Ag2Ga4As2SeS3 (C2)

Ag2Ga4As2SeS3 was built from AgGa2AsSe2 (I-4m2; itself a constructed crystal) by replacing 75% of the Se by S in an ordered pattern.

How was it computed?
The geometry is from PBEsol (VASP, 450 eV cutoff) under symmetry constraints. Single-point runs followed with the hybrid HSE06 (VASP). Values from the machine-learned potential PET-OMat-S follow a separate relaxation.

Computing times, on virtual CPUs of a shared Intel Xeon server
Method | k-points | One run
PBEsol (VASP) | 4×4×4 | 3.5 min on 1 CPU
HSE06 (VASP) | 3×3×3 | 6 min on 12 CPUs
PET-OMat-S | n/a | under 1 s on 1 CPU
One run is the wall time to compute the 12-atom cell from scratch, at fixed geometry with those k-points, plus any analysis of its bands, orbitals and charges, which differs between methods.

The formation energy's elemental references include the S8 molecule.

Where are the atoms?
{"space_group": "C2 (No. 5)", "abc_angstrom": [5.508, 17.501, 5.509], "angles": [90, 90.55, 90], "sites": [["Ga", "4c", 0.2522, 0.5806, 0.2466], ["Ga", "4c", 0.2504, 0.4167, 0.7477], ["As", "2a", 0, 0.4975, 0], ["As", "2b", 0, 0.9986, 0.5], ["S", "2a", 0, 0.8422, 0], ["S", "2b", 0, 0.3413, 0.5], ["S", "2a", 0, 0.1547, 0], ["Se", "2b", 0, 0.6631, 0.5], ["Ag", "4c", 0.2299, 0.2539, 0.2282]]}

What does the calculation predict?
Property | PBEsol | HSE06 | PET-OMat-S
Band gap (eV) | 0.02 | 1.08 | n/a
Formation energy (eV/atom) | −0.398 | n/a | −0.412
Volume per atom (Å³) | 22.12 | n/a | 23.40
Bulk modulus (GPa) | 67 | n/a | 57
Shear modulus (GPa) | 26 | n/a | 25
Debye temperature from elasticity (K) | 269 | n/a | 264

The PBEsol gap is so narrow that the bands may be crossed or inverted.

What is known of its stability?
At 0 K, PBEsol finds no imaginary vibration at the zone centre.